Relaxed crystal structures

Ag2ZnO2 (C2/c), relaxed in r2SCAN:
{"group": "I2/a", "cell": {"a": 5.595, "b": 9.731, "c": 6.103, "beta": 87.95}, "sites": [["Ag", "4b", 0, 0.5, 0], ["Ag", "4c", 0.75, 0.25, 0.25], ["Zn", "4e", 0.25, 0.0342, 0], ["O", "8f", -0.0272, 0.0813, 0.1812]]}
